Relaxed crystal structures

LaYO3 (Ibca), relaxed in r2SCAN:
{"group": "Ibca", "cell": {"a": 10.971, "b": 10.992, "c": 11.023}, "sites": [["La", "8a", 0, 0, 0], ["La", "8d", 0.25, 0.2236, 0], ["Y", "8c", 0.2182, 0, 0.25], ["Y", "8e", 0, 0.25, 0.2779], ["O", "16f", 0.098, 0.142, 0.1342], ["O", "16f", 0.1308, 0.1037, 0.8497], ["O", "16f", 0.1404, 0.1262, 0.3907]]}

LaInO (P4/nmm), relaxed in r2SCAN:
{"group": "P4/nmm", "origin": 2, "cell": {"a": 4.224, "c": 8.335}, "sites": [["La", "2c", 0.25, 0.25, 0.137], ["In", "2b", 0.75, 0.25, 0.5], ["O", "2a", 0.75, 0.25, 0]]}
